Relaxed structures from a DFT study of F on C's site next to a vacancy of Si in SiC (P63mc)

They can include metastable forms and reference structures, such as a clean host or a free molecule. Learned potentials proposed many of the starting structures, and made any amorphous part.

A periodic cell (C199FSi199, net moment 1 μB), relaxed in HSE06:
399
Lattice="15.3642 0 0 -7.6821 13.3058 0 0 0 20.1129" pbc="T T T"
Si 6.146 0 -0.002
Si 4.609 2.662 -0.001
Si 7.682 2.661 -0.001
Si 3.074 5.323 -0.002
Si 6.146 5.323 -0.001
Si 9.217 5.323 -0.001
Si 4.609 7.984 -0.002
Si 7.681 7.984 -0.001
Si -3.074 10.645 -0.002
Si 6.145 10.645 -0.001
Si 9.217 10.645 -0.002
C -0.001 0 1.884
C 3.072 0.001 1.886
C 6.145 0 1.886
C 9.217 0 1.883
C 12.291 0.001 1.884
C -1.537 2.662 1.882
C 1.536 2.662 1.885
C 4.608 2.662 1.888
C 7.68 2.662 1.885
C 10.754 2.661 1.884
C -3.075 5.324 1.882
C 0 5.324 1.884
C 3.074 5.324 1.886
C 6.145 5.323 1.887
C 9.217 5.323 1.886
C -4.611 7.985 1.884
C -1.537 7.985 1.883
C 1.537 7.985 1.885
C 4.609 7.984 1.886
C 7.681 7.984 1.886
C -6.147 10.645 1.885
C -3.074 10.645 1.885
C -0.001 10.645 1.885
C 3.073 10.644 1.884
C 6.145 10.645 1.886
Si -0.003 1.774 2.508
Si 3.072 1.774 2.511
Si 6.146 1.774 2.513
Si 9.217 1.773 2.511
Si 12.291 1.774 2.51
Si -1.539 4.436 2.505
Si 1.537 4.437 2.506
Si 4.61 4.436 2.513
Si 7.682 4.435 2.514
Si 10.753 4.435 2.511
Si -3.075 7.098 2.509
Si -0.001 7.1 2.506
Si 3.073 7.099 2.513
Si 6.146 7.098 2.514
Si 9.217 7.097 2.514
Si -4.611 9.758 2.513
Si -1.537 9.76 2.511
Si 1.537 9.76 2.513
Si 4.609 9.76 2.515
Si 7.681 9.759 2.515
Si -6.147 12.418 2.511
Si -3.073 12.419 2.513
Si 0 12.42 2.513
Si 3.071 12.419 2.512
Si 6.144 12.419 2.514
C -0.002 1.776 4.404
C 3.071 1.775 4.411
C 6.144 1.774 4.407
C 9.215 1.772 4.401
C 12.29 1.776 4.404
C -1.538 4.437 4.399
C 1.536 4.439 4.404
C 4.609 4.436 4.408
C 7.681 4.435 4.407
C 10.753 4.436 4.402
C -3.074 7.1 4.4
C -0.001 7.104 4.402
C 3.073 7.098 4.408
C 6.145 7.097 4.407
C 9.217 7.097 4.407
C -4.611 9.758 4.406
C -1.538 9.76 4.405
C 1.536 9.759 4.405
C 4.609 9.759 4.407
C 7.68 9.759 4.407
C -6.145 12.418 4.401
C -3.074 12.42 4.406
C -0.002 12.419 4.405
C 3.07 12.419 4.4
C 6.145 12.421 4.404
Si 6.146 -0.001 5.027
Si 9.219 -0.001 5.028
Si 12.287 -0.001 5.029
Si 1.534 2.661 5.005
Si 4.611 2.662 5.025
Si 7.683 2.66 5.027
Si 10.75 2.659 5.023
Si 13.822 2.66 5.015
Si -0.004 5.333 4.995
Si 3.076 5.326 5.023
Si 6.148 5.324 5.027
Si 9.219 5.322 5.029
Si 12.286 5.327 5.018
Si -1.542 7.988 5.021
Si 1.538 7.989 5.023
Si 4.611 7.987 5.028
Si 7.682 7.985 5.029
Si 10.752 7.985 5.026
Si -3.076 10.645 5.025
Si -0.001 10.647 5.026
Si 3.073 10.649 5.029
Si 6.145 10.649 5.033
Si 9.216 10.645 5.029
Si -7.681 13.302 5.027
Si -4.612 13.301 5.025
C 0.008 0.003 6.899
C 3.071 0.003 6.914
C 6.144 -0.001 6.914
C 12.283 0.005 6.896
C -1.537 2.662 6.931
C 1.529 2.67 6.929
C 4.606 2.66 6.916
C 7.681 2.659 6.913
C 10.751 2.655 6.898
C -3.073 5.327 6.898
C -0.001 5.334 6.906
C 3.074 5.323 6.919
C 6.146 5.322 6.915
C 9.22 5.32 6.916
C -1.537 7.985 6.911
C 1.535 7.985 6.912
C 4.61 7.985 6.915
C 7.681 7.984 6.915
C 10.754 7.983 6.912
C -3.074 10.646 6.913
C -0.002 10.644 6.913
C 3.072 10.646 6.913
C 9.216 10.645 6.914
C 6.145 10.651 6.917
C 1.533 13.304 6.912
Si -0.017 3.561 7.354
Si 1.526 0.875 7.53
Si 4.611 0.882 7.541
Si 7.684 0.885 7.544
Si 10.759 0.885 7.544
Si 6.15 3.548 7.54
Si 9.223 3.543 7.548
Si 12.275 3.549 7.541
Si 3.08 3.551 7.533
Si -1.555 6.215 7.525
Si 1.545 6.22 7.53
Si 4.617 6.215 7.543
Si 7.686 6.21 7.545
Si 10.755 6.208 7.546
Si -3.079 8.872 7.539
Si -0.002 8.875 7.54
Si 3.076 8.877 7.542
Si 6.147 8.878 7.546
Si 9.218 8.872 7.544
Si -4.614 11.528 7.54
Si -1.537 11.531 7.542
Si 1.538 11.533 7.544
Si 13.823 0.856 7.594
Si 4.609 11.545 7.557
Si 7.679 11.54 7.557
F 0.089 3.772 9.245
C 13.822 0.743 9.367
C 1.526 0.881 9.426
C 4.61 0.881 9.436
C 7.68 0.882 9.435
C 10.75 0.877 9.43
C 3.07 3.549 9.434
C 6.144 3.549 9.433
C 9.205 3.54 9.437
C 12.124 3.639 9.365
C -1.538 6.2 9.424
C 1.537 6.201 9.429
C 4.607 6.205 9.436
C 7.683 6.207 9.436
C 10.756 6.217 9.438
C -3.075 8.868 9.432
C -0.002 8.867 9.434
C 3.069 8.859 9.433
C 6.146 8.868 9.436
C 9.222 8.863 9.435
C -4.609 11.523 9.433
C -1.538 11.527 9.435
C 1.531 11.525 9.435
C 4.587 11.512 9.441
C 7.703 11.516 9.443
Si 12.327 0.021 10.042
Si 15.296 0.011 10.054
Si 4.644 2.646 10.067
Si 10.76 2.638 10.068
Si 7.685 2.654 10.06
Si 3.083 5.33 10.073
Si 6.151 5.323 10.06
Si 9.223 5.314 10.058
Si 12.285 5.308 10.083
Si -0.009 5.494 10.109
Si -1.543 8 10.062
Si 1.54 8.002 10.062
Si 4.613 7.987 10.058
Si 7.682 7.983 10.057
Si 10.75 7.981 10.062
Si -3.071 10.641 10.059
Si 0.001 10.647 10.058
Si 3.071 10.641 10.059
Si 9.214 10.634 10.062
Si 6.142 10.655 10.053
Si -4.592 13.278 10.064
Si -1.528 13.299 10.059
Si 1.544 13.303 10.056
Si 1.779 2.5 10.17
C 0 0 11.942
C 12.293 0.002 11.939
C 1.531 2.663 11.949
C 4.612 2.657 11.947
C 7.683 2.658 11.945
C 10.756 2.658 11.946
C 0.003 5.303 11.927
C 3.077 5.322 11.946
C 6.148 5.32 11.943
C 9.22 5.321 11.943
C -4.608 7.984 11.946
C -1.537 7.98 11.942
C 1.536 7.981 11.943
C 4.61 7.983 11.943
C 7.683 7.982 11.943
C -6.143 10.642 11.946
C -3.073 10.641 11.943
C -0.001 10.642 11.943
C 3.07 10.642 11.945
C 6.146 10.645 11.942
C -4.609 13.301 11.945
C -1.536 13.302 11.944
C 1.537 13.303 11.942
C -3.071 5.327 11.952
C -1.533 2.678 12.051
Si 12.336 1.796 12.547
Si -0.066 1.784 12.553
Si 3.093 1.757 12.595
Si 6.157 1.769 12.578
Si 9.23 1.772 12.573
Si -1.552 4.382 12.565
Si 1.544 4.44 12.577
Si 4.618 4.435 12.578
Si 7.688 4.432 12.572
Si 10.76 4.426 12.571
Si -3.077 7.09 12.578
Si -0.001 7.103 12.578
Si 3.078 7.102 12.576
Si 6.149 7.098 12.573
Si 9.219 7.094 12.572
Si -4.612 9.756 12.576
Si -1.536 9.758 12.575
Si 1.539 9.763 12.575
Si 4.612 9.763 12.57
Si 7.679 9.76 12.571
Si -6.162 12.419 12.571
Si -3.069 12.412 12.577
Si 0.006 12.418 12.573
Si 3.086 12.427 12.566
Si 6.14 12.429 12.566
C 0.019 1.763 14.468
C 3.076 1.773 14.47
C 6.146 1.773 14.466
C 9.216 1.772 14.465
C 12.276 1.765 14.47
C 1.534 4.433 14.46
C 4.61 4.434 14.465
C 7.683 4.434 14.464
C 10.758 4.434 14.466
C -1.535 4.463 14.476
C -3.075 7.101 14.467
C 0.002 7.095 14.461
C 3.074 7.095 14.464
C 6.146 7.095 14.463
C 9.219 7.095 14.464
C -4.609 9.757 14.466
C -1.536 9.756 14.464
C 1.536 9.756 14.465
C 4.61 9.757 14.463
C 7.682 9.757 14.464
C -6.144 12.415 14.463
C -3.072 12.417 14.465
C 0 12.417 14.464
C 3.072 12.416 14.462
C 6.146 12.42 14.464
Si -1.538 2.662 15.047
Si 0.001 0.003 15.084
Si 9.222 -0.001 15.083
Si 12.289 0.006 15.082
Si 1.528 2.653 15.088
Si 4.613 2.661 15.089
Si 7.686 2.66 15.086
Si 10.76 2.654 15.084
Si -3.069 5.324 15.088
Si -0.009 5.322 15.09
Si 3.071 5.321 15.086
Si 6.149 5.322 15.086
Si 9.224 5.32 15.084
Si -4.61 7.983 15.086
Si -1.539 7.982 15.085
Si 1.538 7.984 15.085
Si 4.612 7.986 15.085
Si 7.683 7.984 15.084
Si -6.147 10.644 15.084
Si -3.074 10.642 15.087
Si 0.001 10.644 15.086
Si 3.074 10.647 15.083
Si 6.146 10.65 15.082
Si -4.612 13.299 15.087
Si -1.535 13.303 15.087
C 3.073 0 16.972
C 6.146 -0.001 16.972
C 9.219 -0.001 16.971
C -1.536 2.662 16.958
C 1.539 2.663 16.974
C 4.609 2.661 16.973
C 7.682 2.661 16.972
C 10.752 2.662 16.974
C 0.005 5.324 16.975
C 3.073 5.322 16.971
C 6.146 5.322 16.971
C 9.217 5.322 16.972
C 12.288 5.324 16.976
C -4.61 7.983 16.972
C -1.535 7.983 16.971
C 1.537 7.983 16.97
C 4.609 7.983 16.971
C 7.682 7.983 16.971
C -6.146 10.644 16.972
C -3.073 10.644 16.972
C 0 10.644 16.971
C 3.073 10.644 16.971
C 6.145 10.644 16.971
C 4.609 13.303 16.973
C 7.682 13.303 16.974
Si 1.533 0.887 17.598
Si 4.609 0.886 17.599
Si 7.684 0.887 17.598
Si 10.757 0.888 17.597
Si 13.827 0.891 17.591
Si -0.005 3.546 17.593
Si 3.072 3.548 17.6
Si 6.147 3.548 17.6
Si 9.22 3.548 17.6
Si 12.294 3.546 17.592
Si -1.537 6.207 17.598
Si 1.537 6.209 17.601
Si 4.61 6.21 17.598
Si 7.683 6.209 17.599
Si 10.754 6.208 17.6
Si -3.074 8.869 17.598
Si 0 8.87 17.598
Si 3.073 8.872 17.598
Si 6.146 8.872 17.598
Si 9.218 8.871 17.599
Si -4.611 11.531 17.599
Si -1.536 11.531 17.599
Si 1.538 11.532 17.598
Si 4.61 11.533 17.599
Si 7.68 11.532 17.599
C 1.536 0.888 19.491
C 4.609 0.888 19.492
C 7.681 0.887 19.491
C 10.754 0.887 19.491
C 13.827 0.888 19.488
C 0 3.549 19.489
C 3.073 3.549 19.493
C 6.145 3.549 19.492
C 9.217 3.549 19.493
C 12.291 3.548 19.489
C -1.537 6.21 19.491
C 1.538 6.21 19.493
C 4.609 6.21 19.491
C 7.681 6.21 19.492
C 10.753 6.21 19.493
C -3.073 8.871 19.491
C 0 8.871 19.491
C 3.073 8.87 19.49
C 6.145 8.87 19.491
C 9.217 8.871 19.491
C -4.61 11.532 19.492
C -1.537 11.532 19.492
C 1.536 11.531 19.491
C 4.609 11.531 19.492
C 7.681 11.531 19.492
Si 3.072 0.001 20.111
Si 9.219 0 20.11
Si 12.291 0.001 20.109
Si 15.362 0 20.109
Si 1.535 2.662 20.108
Si 10.755 2.661 20.109
Si 13.826 2.661 20.106
Si 0 5.322 20.107
Si 12.29 5.322 20.108
Si -1.537 7.984 20.109
Si 1.537 7.985 20.11
Si 10.753 7.984 20.111
Si 0 10.645 20.111
Si 3.073 10.645 20.111

A periodic cell (C199FSi199, charge -1), relaxed in HSE06:
399
Lattice="15.3642 0 0 -7.6821 13.3058 0 0 0 20.1129" pbc="T T T"
Si 6.147 5.323 -0.001
Si 9.218 5.322 -0.001
Si 4.61 7.984 -0.001
Si 7.682 7.984 -0.001
Si 6.145 10.644 -0.001
C 3.073 -0.001 1.883
C 6.145 0 1.885
C 9.217 -0.001 1.882
C 12.29 -0.001 1.881
C 1.537 2.661 1.882
C 4.61 2.661 1.886
C 7.681 2.662 1.884
C 10.753 2.661 1.881
C 13.826 2.661 1.878
C -3.075 5.323 1.88
C 0 5.323 1.882
C 3.075 5.324 1.885
C 6.146 5.323 1.886
C 9.217 5.323 1.885
C -4.611 7.984 1.884
C -1.537 7.985 1.883
C 1.537 7.984 1.886
C 4.609 7.984 1.886
C 7.682 7.984 1.886
C -6.146 10.643 1.884
C -3.073 10.645 1.885
C 0 10.644 1.885
C 3.072 10.643 1.884
C 6.145 10.644 1.885
C -7.683 13.304 1.88
Si -0.003 1.771 2.502
Si 3.074 1.772 2.506
Si 6.147 1.774 2.515
Si 9.217 1.773 2.512
Si 12.288 1.773 2.507
Si -1.54 4.435 2.502
Si 1.538 4.436 2.502
Si 4.611 4.436 2.514
Si 7.683 4.435 2.516
Si 10.753 4.435 2.514
Si -3.075 7.098 2.51
Si -0.001 7.099 2.506
Si 3.074 7.098 2.514
Si 6.147 7.097 2.516
Si 9.218 7.096 2.516
Si -4.611 9.757 2.515
Si -1.537 9.758 2.514
Si 1.537 9.759 2.515
Si 4.609 9.759 2.516
Si 7.681 9.758 2.516
Si -6.146 12.417 2.51
Si -3.073 12.418 2.514
Si 0 12.419 2.514
Si 3.071 12.418 2.512
Si 6.144 12.418 2.514
C -0.002 1.773 4.393
C 3.077 1.771 4.404
C 6.145 1.774 4.407
C 9.214 1.772 4.399
C 12.285 1.771 4.396
C -1.538 4.435 4.393
C 1.538 4.437 4.399
C 4.61 4.435 4.408
C 7.683 4.435 4.408
C 10.755 4.435 4.402
C -3.074 7.099 4.398
C -0.001 7.102 4.404
C 3.073 7.097 4.408
C 6.146 7.097 4.408
C 9.218 7.096 4.407
C -4.61 9.757 4.405
C -1.537 9.758 4.406
C 1.535 9.757 4.407
C 4.609 9.759 4.408
C 7.681 9.758 4.407
C -6.144 12.417 4.398
C -3.073 12.418 4.406
C -0.002 12.418 4.405
C 3.069 12.417 4.399
C 6.145 12.419 4.402
Si 6.146 -0.001 5.03
Si 9.219 0 5.031
Si 1.54 2.654 4.986
Si 4.613 2.661 5.027
Si 7.685 2.66 5.032
Si 10.75 2.658 5.032
Si 13.813 2.653 5.004
Si -0.005 5.329 4.986
Si 3.078 5.325 5.024
Si 6.15 5.323 5.031
Si 9.222 5.321 5.036
Si 12.287 5.327 5.026
Si -1.544 7.985 5.027
Si 1.538 7.987 5.027
Si 4.612 7.987 5.031
Si 7.684 7.985 5.032
Si 10.754 7.983 5.031
Si -3.075 10.643 5.029
Si -0.001 10.646 5.03
Si 3.073 10.648 5.032
Si 6.146 10.649 5.036
Si 9.217 10.644 5.031
Si -4.612 13.299 5.027
Si 4.604 13.303 5.032
Si 7.683 13.3 5.026
C 0.009 0.001 6.893
C 3.07 0.003 6.914
C 6.143 0 6.914
C 12.282 0.002 6.894
C 1.538 2.662 6.914
C 4.604 2.661 6.915
C 7.681 2.661 6.914
C 10.752 2.652 6.894
C 13.809 2.651 6.912
C -3.068 5.33 6.893
C 0.001 5.323 6.914
C 3.074 5.323 6.917
C 6.147 5.322 6.915
C 9.224 5.319 6.918
C -4.61 7.982 6.913
C -1.535 7.98 6.914
C 1.534 7.979 6.915
C 4.61 7.985 6.916
C 7.682 7.984 6.916
C -6.147 10.645 6.913
C -3.074 10.644 6.914
C -0.002 10.643 6.914
C 3.072 10.644 6.914
C 6.145 10.651 6.918
C 1.533 13.304 6.912
Si -0.03 3.531 7.219
Si 1.521 0.871 7.535
Si 4.609 0.883 7.544
Si 7.685 0.887 7.546
Si 10.762 0.891 7.547
Si 6.151 3.547 7.545
Si 3.081 3.555 7.54
Si -1.559 6.205 7.535
Si 1.546 6.213 7.54
Si 4.618 6.215 7.546
Si 7.69 6.208 7.548
Si -3.079 8.868 7.543
Si -0.004 8.873 7.544
Si 3.074 8.876 7.545
Si 6.149 8.879 7.548
Si 9.22 8.872 7.548
Si -4.614 11.528 7.543
Si -1.537 11.531 7.544
Si 1.538 11.535 7.546
Si 13.824 0.851 7.6
Si 9.232 3.541 7.561
Si 12.258 3.564 7.6
Si 10.762 6.203 7.561
Si 4.61 11.547 7.561
Si 7.68 11.542 7.561
C 13.832 0.716 9.361
C 1.518 0.905 9.426
C 4.606 0.885 9.436
C 7.676 0.884 9.436
C 10.752 0.885 9.429
C 6.132 3.549 9.435
C 9.187 3.537 9.443
C 3.063 3.55 9.436
C 12.144 3.638 9.361
C -1.53 6.185 9.426
C 1.533 6.2 9.436
C 4.607 6.208 9.436
C 7.682 6.209 9.437
C 10.752 6.244 9.446
C -3.073 8.869 9.435
C -0.003 8.869 9.436
C 3.066 8.858 9.435
C 6.145 8.871 9.437
C 9.22 8.872 9.437
C -4.611 11.532 9.435
C -1.539 11.53 9.435
C 1.531 11.529 9.436
C 4.584 11.51 9.443
C 7.71 11.512 9.446
F 0.246 3.691 9.503
Si 12.33 0.03 10.036
Si 15.298 0.01 10.049
Si 10.8 2.68 10.036
Si 12.266 5.261 10.049
Si 9.233 0.008 10.052
Si 1.667 2.579 10.134
Si 4.624 2.653 10.063
Si 7.679 2.66 10.058
Si 3.084 5.329 10.072
Si 6.152 5.323 10.058
Si 9.23 5.313 10.052
Si -0.006 5.477 10.134
Si -1.542 7.987 10.061
Si 1.537 8.001 10.063
Si 4.613 7.989 10.058
Si 7.684 7.985 10.056
Si 10.746 7.986 10.062
Si -3.072 10.645 10.058
Si 0.001 10.65 10.058
Si 3.07 10.643 10.058
Si 9.216 10.636 10.062
Si 6.143 10.66 10.052
Si -4.609 13.3 10.061
Si -1.532 13.304 10.058
C 0.002 -0.001 11.943
C 3.07 0.001 11.943
C 6.144 -0.001 11.944
C 9.219 0 11.941
C 12.293 0.003 11.937
C 1.532 2.668 11.948
C 4.609 2.66 11.946
C 7.679 2.659 11.945
C 10.758 2.662 11.937
C -3.072 5.325 11.943
C 0.003 5.315 11.948
C 3.075 5.324 11.948
C 6.147 5.322 11.943
C 9.221 5.322 11.943
C -4.608 7.988 11.948
C -1.537 7.981 11.943
C 1.535 7.984 11.946
C 4.61 7.985 11.943
C 7.683 7.984 11.943
C -6.141 10.643 11.948
C -3.074 10.644 11.944
C -0.002 10.644 11.944
C 3.069 10.644 11.945
C 6.147 10.647 11.943
C -1.522 2.67 12.083
Si 12.337 1.8 12.538
Si -0.058 1.785 12.56
Si 3.079 1.767 12.584
Si 6.153 1.773 12.574
Si 9.237 1.78 12.561
Si -1.557 4.38 12.56
Si 1.54 4.438 12.583
Si 4.616 4.436 12.575
Si 7.69 4.434 12.568
Si 10.765 4.425 12.562
Si -3.079 7.082 12.569
Si -0.003 7.106 12.584
Si 3.077 7.103 12.575
Si 6.149 7.099 12.57
Si 9.221 7.093 12.569
Si -4.612 9.756 12.576
Si -1.538 9.758 12.572
Si 1.539 9.765 12.574
Si 4.612 9.766 12.568
Si 7.68 9.762 12.569
Si -6.162 12.422 12.569
Si -3.073 12.418 12.572
Si 0.006 12.423 12.569
Si 3.087 12.432 12.561
Si 6.141 12.434 12.562
C 0.027 1.759 14.478
C 3.076 1.775 14.467
C 6.145 1.774 14.465
C 9.215 1.774 14.461
C 12.273 1.764 14.47
C 1.534 4.434 14.467
C 4.61 4.436 14.465
C 7.683 4.436 14.463
C 10.757 4.435 14.465
C -1.536 4.467 14.478
C -3.075 7.102 14.464
C 0.002 7.1 14.467
C 3.073 7.097 14.465
C 6.146 7.097 14.463
C 9.219 7.097 14.464
C -4.608 9.758 14.468
C -1.537 9.758 14.464
C 1.536 9.757 14.465
C 4.61 9.758 14.463
C 7.682 9.758 14.464
C -6.142 12.415 14.464
C -3.073 12.419 14.464
C 0 12.419 14.463
C 3.071 12.416 14.461
C 6.147 12.421 14.465
Si -1.537 2.661 15.033
Si 0.004 0.003 15.084
Si 6.147 -0.001 15.083
Si 9.222 0.002 15.077
Si 12.288 0.008 15.078
Si 1.531 2.652 15.09
Si 4.612 2.661 15.085
Si 7.687 2.66 15.08
Si 10.76 2.655 15.078
Si -3.069 5.325 15.084
Si -0.011 5.323 15.09
Si 3.071 5.322 15.085
Si 6.15 5.323 15.083
Si 9.225 5.319 15.08
Si -4.609 7.983 15.082
Si -1.541 7.983 15.083
Si 1.537 7.986 15.085
Si 4.612 7.987 15.083
Si 7.684 7.985 15.082
Si -6.146 10.645 15.082
Si -3.074 10.644 15.084
Si 0 10.646 15.083
Si 3.074 10.65 15.08
Si 6.146 10.652 15.08
Si -4.612 13.302 15.083
C 3.073 0.001 16.971
C 6.146 0 16.971
C 9.219 0 16.969
C -1.536 2.662 16.954
C 1.541 2.664 16.977
C 4.61 2.662 16.972
C 7.682 2.662 16.97
C 10.752 2.663 16.972
C 0.005 5.325 16.977
C 3.074 5.323 16.972
C 6.146 5.323 16.971
C 9.217 5.323 16.97
C 12.287 5.325 16.976
C -4.61 7.984 16.972
C -1.536 7.984 16.971
C 1.537 7.984 16.972
C 4.61 7.984 16.971
C 7.682 7.983 16.97
C -6.146 10.644 16.972
C -3.072 10.645 16.971
C 0 10.645 16.971
C 3.073 10.644 16.97
C 6.146 10.644 16.97
C 4.609 13.302 16.972
C 7.682 13.301 16.976
Si 1.534 0.887 17.596
Si 4.609 0.887 17.597
Si 7.684 0.888 17.596
Si 10.757 0.889 17.594
Si 13.827 0.891 17.588
Si -0.005 3.545 17.59
Si 3.073 3.549 17.6
Si 6.148 3.548 17.597
Si 9.221 3.549 17.597
Si 12.294 3.545 17.588
Si -1.538 6.207 17.596
Si 1.537 6.209 17.6
Si 4.611 6.21 17.597
Si 7.684 6.21 17.597
Si 10.754 6.208 17.598
Si -3.074 8.87 17.597
Si 0 8.871 17.597
Si 3.074 8.872 17.597
Si 6.146 8.872 17.597
Si 9.218 8.871 17.597
Si -4.611 11.531 17.597
Si -1.536 11.532 17.598
Si 1.538 11.533 17.596
Si 4.61 11.534 17.597
Si 7.68 11.532 17.598
C 1.537 0.887 19.49
C 4.61 0.888 19.491
C 7.682 0.888 19.49
C 10.754 0.887 19.489
C 13.827 0.887 19.486
C 0 3.548 19.488
C 3.075 3.55 19.493
C 6.146 3.549 19.491
C 9.217 3.549 19.491
C 12.291 3.548 19.486
C -1.537 6.21 19.49
C 1.538 6.211 19.493
C 4.61 6.21 19.491
C 7.681 6.21 19.491
C 10.753 6.21 19.492
C -3.073 8.871 19.491
C 0 8.871 19.491
C 3.073 8.87 19.491
C 6.146 8.87 19.491
C 9.218 8.87 19.49
C -4.61 11.531 19.491
C -1.536 11.532 19.491
C 1.536 11.531 19.49
C 4.609 11.53 19.491
C 7.682 11.529 19.492
Si 3.073 0 20.109
Si 6.146 0.001 20.111
Si 9.219 0.001 20.109
Si 12.291 0 20.107
Si 15.362 -0.001 20.106
Si 1.536 2.661 20.105
Si 4.61 2.662 20.11
Si 7.682 2.662 20.111
Si 10.755 2.661 20.107
Si 13.826 2.66 20.103
Si 0 5.322 20.105
Si 3.075 5.324 20.11
Si 12.289 5.321 20.106
Si -1.537 7.984 20.109
Si 1.537 7.985 20.11
Si 10.753 7.983 20.111
Si -3.073 10.645 20.111
Si 0.001 10.645 20.111
Si 3.073 10.645 20.111
Si 9.217 10.644 20.111
